Relaxed structures: R-3m KLaO2(10-11) on P42/mnm SnO2(100)

4 cells of KLaO2(10-11) on 6 of SnO2(100), with [01-1-1] along [001]; the film is strained by +2.8% and −4.1% in the plane and +0.7% along its normal. The learned potential PET-MAD placed the film on the substrate, for up to three pairs of terminations. DFT then relaxed up to 6 Å on each side of the interface, with the rest of the substrate held and the rest of the film rigid, and the same atoms of each slab alone.

The interface (24 K, 24 La, 144 O and 48 Sn atoms), relaxed in r2SCAN+rVV10:
240
Lattice="-6.4097 0 0 -3.2048 -14.2559 0 0 0 53.76" pbc="T T F"
O -6.411 -12.531 7.26
O -3.206 -12.531 7.26
O -6.411 -7.779 7.26
O -3.206 -7.779 7.26
O -6.411 -3.027 7.26
O -3.206 -3.027 7.26
Sn -8.013 -11.935 8.294
Sn -4.808 -11.935 8.294
Sn -8.013 -7.183 8.294
Sn -4.808 -7.183 8.294
Sn -4.808 -2.431 8.294
Sn -1.604 -2.431 8.294
O -6.41 -10.831 9.153
O -3.205 -10.831 9.153
O -6.41 -6.079 9.153
O -3.205 -6.079 9.153
O -6.41 -1.327 9.153
O -3.205 -1.327 9.153
O -8.013 -13.283 9.811
O -4.809 -13.283 9.811
O -8.013 -8.531 9.811
O -4.809 -8.531 9.811
O -4.809 -3.779 9.811
O -1.604 -3.779 9.811
Sn -6.411 -14.251 10.696
Sn -3.206 -14.251 10.696
Sn -6.411 -9.499 10.696
Sn -3.206 -9.499 10.696
Sn -6.411 -4.747 10.696
Sn -3.206 -4.747 10.696
O -8.013 -10.434 11.603
O -4.809 -10.434 11.603
O -4.809 -5.681 11.603
O -1.604 -5.681 11.603
O -4.809 -0.93 11.603
O -1.604 -0.93 11.603
O -6.41 -12.805 12.155
O -3.205 -12.805 12.155
O -6.41 -8.053 12.155
O -3.205 -8.053 12.155
O -6.41 -3.301 12.155
O -3.205 -3.301 12.155
Sn -8.012 -11.88 13.068
Sn -4.807 -11.88 13.068
Sn -4.807 -7.128 13.068
Sn -1.602 -7.128 13.068
Sn -4.807 -2.376 13.068
Sn -1.602 -2.376 13.068
O -6.41 -10.956 13.991
O -3.205 -10.956 13.991
O -6.41 -6.204 13.991
O -3.205 -6.204 13.991
O -6.41 -1.452 13.991
O -3.205 -1.452 13.991
O -8.012 -13.332 14.52
O -4.807 -13.332 14.52
O -8.012 -8.58 14.52
O -4.807 -8.58 14.52
O -4.807 -3.828 14.52
O -1.602 -3.828 14.52
Sn -6.41 -9.504 15.444
Sn -3.205 -9.504 15.444
Sn -6.41 -4.752 15.444
Sn -3.205 -4.752 15.444
Sn -3.205 0 15.444
Sn 0 0 15.444
O -8.012 -10.427 16.367
O -4.807 -10.427 16.367
O -4.807 -5.676 16.367
O -1.602 -5.676 16.367
O -4.807 -0.923 16.367
O -1.602 -0.923 16.367
O -6.41 -12.803 16.896
O -3.205 -12.803 16.896
O -6.41 -8.052 16.896
O -3.205 -8.052 16.896
O -6.41 -3.299 16.896
O -3.205 -3.299 16.896
Sn -8.012 -11.88 17.82
Sn -4.807 -11.88 17.82
Sn -4.807 -7.128 17.82
Sn -1.602 -7.128 17.82
Sn -4.807 -2.376 17.82
Sn -1.602 -2.376 17.82
O -6.41 -10.956 18.743
O -3.205 -10.956 18.743
O -6.41 -6.204 18.743
O -3.205 -6.204 18.743
O -6.41 -1.452 18.743
O -3.205 -1.452 18.743
O -8.012 -13.332 19.272
O -4.807 -13.332 19.272
O -8.012 -8.58 19.272
O -4.807 -8.58 19.272
O -4.807 -3.828 19.272
O -1.602 -3.828 19.272
Sn -6.41 -9.504 20.196
Sn -3.205 -9.504 20.196
Sn -6.41 -4.752 20.196
Sn -3.205 -4.752 20.196
Sn -3.205 0 20.196
Sn 0 0 20.196
O -8.018 -10.432 21.117
O -4.804 -10.43 21.127
O -4.807 -5.669 21.135
O -1.604 -5.673 21.127
O -4.805 -0.915 21.129
O -1.601 -0.92 21.123
O -6.409 -12.827 21.672
O -3.21 -12.836 21.688
O -6.411 -8.073 21.691
O -3.216 -8.057 21.672
O -6.402 -3.312 21.676
O -3.2 -3.299 21.661
Sn -8.018 -11.897 22.559
Sn -4.812 -11.886 22.577
Sn -4.808 -7.116 22.577
Sn -1.615 -7.125 22.561
Sn -4.793 -2.364 22.571
Sn -1.598 -2.367 22.567
O -6.434 -10.907 23.423
O -3.2 -10.927 23.484
O -6.425 -6.181 23.493
O -3.202 -6.168 23.519
O -6.4 -1.411 23.482
O -3.186 -1.408 23.515
O -4.807 -13.219 24.135
O -8.06 -8.461 24.114
O -4.789 -3.689 24.119
O -1.612 -3.726 24.095
O -7.973 -13.196 24.165
O -4.816 -8.421 24.155
Sn -6.452 -9.535 24.871
Sn -6.411 -4.78 24.929
Sn -6.371 -0.029 24.947
Sn -3.256 -9.582 24.994
Sn -3.195 -4.81 25.014
Sn -3.158 -0.076 25.047
O -4.898 -10.317 25.877
O -8.029 -10.101 26.067
O -4.84 -5.301 26.07
O -1.562 -5.26 26.137
O -4.8 -0.688 26.058
O -1.505 -0.648 26.083
K -4.734 -3.001 27.724
K -6.326 -10.523 28.044
O -4.981 -12.632 28.61
O -4.135 -9.178 28.594
O -2.578 -2.14 28.621
O -3.409 -5.437 28.676
La -1.638 -4.162 29.139
La -1.05 -0.501 29.058
La -3.243 -11.254 29.179
La -2.638 -7.591 29.165
O -6.334 -2.659 29.939
O -8.827 -13.374 30.039
O -7.956 -9.778 30.034
O -7.225 -6.286 30.08
K -5.682 -8.52 30.701
K -4.076 -1.433 30.689
K -6.436 -12.282 30.81
K -4.856 -5.04 30.759
O -4.053 -11.068 31.407
O -3.305 -7.489 31.429
O -2.423 -3.941 31.44
O -1.698 -0.37 31.395
La -3.176 -13.176 32.297
La -2.358 -9.595 32.308
La -1.572 -6.03 32.327
La -0.764 -2.46 32.281
O -7.856 -11.711 33.181
O -7.05 -8.15 33.198
O -6.251 -4.563 33.184
O -5.45 -1.016 33.18
K -6.319 -14.109 33.903
K -5.517 -10.545 33.903
K -4.716 -6.981 33.903
K -3.915 -3.417 33.903
O -3.976 -12.956 34.636
O -3.175 -9.392 34.636
O -2.374 -5.828 34.636
O -1.573 -2.264 34.636
La -8.659 -11.511 35.493
La -7.858 -7.947 35.493
La -7.056 -4.383 35.493
La -6.255 -0.82 35.493
O -7.736 -13.628 36.349
O -6.935 -10.064 36.349
O -6.134 -6.5 36.349
O -5.333 -2.936 36.349
K -5.392 -12.483 37.084
K -4.591 -8.919 37.084
K -3.789 -5.355 37.084
K -2.988 -1.791 37.084
O -3.05 -11.33 37.817
O -2.248 -7.766 37.817
O -1.447 -4.202 37.817
O -0.646 -0.638 37.817
La -8.533 -13.449 38.674
La -7.732 -9.885 38.674
La -6.931 -6.321 38.674
La -6.13 -2.757 38.674
O -6.809 -12.002 39.53
O -6.008 -8.438 39.53
O -5.207 -4.874 39.53
O -4.406 -1.31 39.53
K -4.465 -10.857 40.264
K -3.664 -7.293 40.264
K -2.863 -3.729 40.264
K -2.061 -0.165 40.264
O -9.334 -13.268 40.998
O -8.533 -9.704 40.998
O -7.731 -6.14 40.998
O -6.93 -2.576 40.998
La -6.806 -8.23 41.849
La -5.203 -1.102 41.849
La -7.63 -11.806 41.873
La -6.028 -4.678 41.873
O -6.649 -13.9 42.73
O -5.906 -10.345 42.703
O -5.047 -6.772 42.73
O -4.303 -3.217 42.703
K -3.497 -9.19 43.412
K -1.895 -2.062 43.412
K -4.271 -12.84 43.502
K -2.668 -5.712 43.502
O -7.538 -8.016 44.091
O -5.935 -0.888 44.091
O -8.44 -11.617 44.174
O -6.837 -4.49 44.174
La -6.665 -10.149 44.945
La -5.062 -3.021 44.945
La -7.266 -13.801 45.009
La -5.664 -6.673 45.009
O -4.947 -8.768 45.613
O -3.345 -1.641 45.613
O -5.795 -12.15 45.671
O -4.192 -5.022 45.671
K -3.655 -10.943 46.494
K -2.053 -3.815 46.494

The strained slab of R-3m KLaO2(10-11) alone (24 K, 24 La and 48 O atoms), relaxed in r2SCAN+rVV10:
96
Lattice="-6.4097 0 0 -3.2048 -14.2559 0 0 0 32" pbc="T T F"
K -6.322 -10.435 6.616
K -4.717 -3.309 6.611
O -5.059 -12.601 7.448
O -4.221 -9.245 7.393
O -3.456 -5.473 7.448
O -2.618 -2.118 7.391
La -3.327 -11.246 8.143
La -2.748 -7.593 8.082
La -1.724 -4.119 8.143
La -1.146 -0.465 8.082
O -7.99 -9.752 8.87
O -6.388 -2.625 8.871
O -8.903 -13.382 8.986
O -7.301 -6.254 8.986
K -5.75 -8.528 9.562
K -4.146 -1.406 9.564
K -6.509 -12.197 9.664
K -4.907 -5.068 9.665
O -3.371 -7.482 10.346
O -1.769 -0.354 10.346
O -4.103 -11.043 10.362
O -2.501 -3.914 10.362
La -3.209 -13.158 11.239
La -2.385 -9.578 11.221
La -1.607 -6.03 11.24
La -0.783 -2.45 11.221
O -7.892 -11.681 12.083
O -7.089 -8.132 12.096
O -6.29 -4.553 12.083
O -5.486 -1.004 12.096
K -6.348 -14.097 12.82
K -5.546 -10.533 12.82
K -4.745 -6.969 12.82
K -3.944 -3.405 12.82
O -4.006 -12.944 13.553
O -3.204 -9.38 13.553
O -2.403 -5.816 13.553
O -1.602 -2.252 13.553
La -8.688 -11.499 14.41
La -7.887 -7.935 14.41
La -7.086 -4.371 14.41
La -6.284 -0.807 14.41
O -7.765 -13.616 15.266
O -6.964 -10.052 15.266
O -6.163 -6.488 15.266
O -5.362 -2.924 15.266
K -5.421 -12.471 16.001
K -4.62 -8.907 16.001
K -3.819 -5.343 16.001
K -3.017 -1.779 16.001
O -3.079 -11.318 16.734
O -2.278 -7.754 16.734
O -1.476 -4.19 16.734
O -0.675 -0.626 16.734
La -8.562 -13.437 17.591
La -7.761 -9.873 17.591
La -6.96 -6.309 17.591
La -6.159 -2.745 17.591
O -6.839 -11.99 18.447
O -6.037 -8.426 18.447
O -5.236 -4.862 18.447
O -4.435 -1.298 18.447
K -4.494 -10.845 19.181
K -3.693 -7.281 19.181
K -2.892 -3.717 19.181
K -2.091 -0.153 19.181
O -9.363 -13.256 19.915
O -8.562 -9.692 19.915
O -7.761 -6.128 19.915
O -6.959 -2.564 19.915
La -7.66 -11.793 20.79
La -6.835 -8.218 20.766
La -6.057 -4.665 20.79
La -5.233 -1.09 20.766
O -6.678 -13.888 21.647
O -5.935 -10.333 21.619
O -5.076 -6.76 21.647
O -4.332 -3.205 21.619
K -3.527 -9.177 22.329
K -1.924 -2.05 22.329
K -4.3 -12.828 22.419
K -2.697 -5.7 22.419
O -7.567 -8.004 23.008
O -5.965 -0.876 23.008
O -8.469 -11.605 23.091
O -6.866 -4.478 23.091
La -7.296 -13.789 23.926
La -6.694 -10.136 23.862
La -5.693 -6.661 23.926
La -5.091 -3.009 23.862
O -4.976 -8.756 24.53
O -3.374 -1.628 24.53
O -5.824 -12.138 24.588
O -4.221 -5.01 24.588
K -3.685 -10.931 25.411
K -2.082 -3.803 25.411
